Relaxed surfaces of Te5Sb2O16F8 (P-1)

Miller indices refer to the conventional cell with roughly a = 4.9 Å, b = 4.9 Å, c = 17.9 Å, alpha = 82.1°, beta = 97.9°, gamma = 120.0°. A slab's termination, or an adsorbate's site, needn't be the most stable one. Unless it was free, the lattice is the bulk crystal's, which may come from another functional.

A (001) slab (8 F, 16 O, 2 Sb and 5 Te atoms), relaxed in r2SCAN+rVV10:
31
Lattice="4.872 0 0 -2.4371 4.288 0 0 0 29.6409" pbc="T T F"
F 3.23 0.203 7.083
F 0.933 1.769 7.149
F -1.595 3.012 7.208
Sb 2.516 1.573 8.097
O -0.837 1.649 9.346
O 1.611 0.437 9.412
F 1.817 3.222 9.405
Te 0.073 0.472 10.473
O 3.368 0.302 11.553
O 0.746 1.888 11.551
O -1.548 3.404 11.564
Te 0.038 3.296 12.642
O 1.785 0.432 13.724
O -0.836 1.976 13.721
O 1.593 3.169 13.751
Te 2.474 1.849 14.82
O 3.355 0.529 15.89
O 0.912 1.722 15.92
O -1.708 3.266 15.916
Te 0.038 0.402 16.999
O 1.625 0.294 18.077
O -0.669 1.81 18.09
O 1.58 3.396 18.088
Te 0.004 3.226 19.168
F 3.131 0.476 20.236
O -1.535 3.261 20.229
O 0.913 2.049 20.295
Sb 2.433 2.125 21.544
F 1.672 0.686 22.433
F -0.856 1.929 22.492
F 1.719 3.495 22.558

A (001) slab (16 F, 32 O, 4 Sb and 10 Te atoms), relaxed in r2SCAN+rVV10 with the first 32 atoms held:
62
Lattice="4.872 0 0 -2.4371 4.288 0 0 0 47.427" pbc="T T F"
Te 2.474 1.849 14.82
O 3.37 0.554 15.88
O 0.927 1.697 15.909
O -1.737 3.265 15.906
Te 0.039 0.402 16.978
O 1.61 0.27 18.046
O -0.638 1.811 18.058
O 1.567 3.422 18.058
Te 0.006 3.228 19.127
F 3.104 0.471 20.179
O 0.925 2.077 20.25
O -1.521 3.239 20.183
Sb 2.429 2.142 21.496
F 1.677 0.702 22.373
F -0.869 1.94 22.442
F 1.721 3.51 22.501
F 0.829 2.037 24.926
F -1.452 3.607 24.985
F 3.311 0.557 25.054
Sb 0.122 3.405 25.931
F 1.884 0.788 27.248
O -0.8 2.308 27.244
O 1.626 3.47 27.177
Te 2.545 2.319 28.3
O 3.377 0.989 29.381
O 0.984 2.125 29.369
O -1.683 3.736 29.369
Te 0.077 0.857 30.449
O 1.618 0.705 31.547
O -0.584 2.282 31.521
O 1.624 3.849 31.518
Te 0.076 3.698 32.607
F 3.229 0.204 7.081
F 0.932 1.77 7.147
F -1.596 3.012 7.206
Sb 2.515 1.573 8.095
O -0.837 1.648 9.344
O 1.611 0.436 9.409
F 1.817 3.222 9.403
Te 0.073 0.472 10.47
O 0.746 1.887 11.549
O 3.368 0.302 11.55
O -1.549 3.404 11.562
Te 0.038 3.296 12.639
O 1.788 0.431 13.724
O -0.836 1.979 13.72
O 1.59 3.167 13.751
O 3.2 0.828 33.703
O 0.961 2.38 33.676
O -1.485 3.568 33.707
Te 2.513 2.251 34.788
O 1.619 0.957 35.877
O -0.772 2.142 35.865
O 1.805 3.66 35.878
Te 0.043 0.787 36.957
O 3.377 0.823 38.018
F 0.734 2.325 38.023
O -1.484 3.898 38.083
Sb 0.035 3.974 39.332
F -0.726 2.535 40.221
F 1.759 1.055 40.346
F 1.619 3.776 40.28
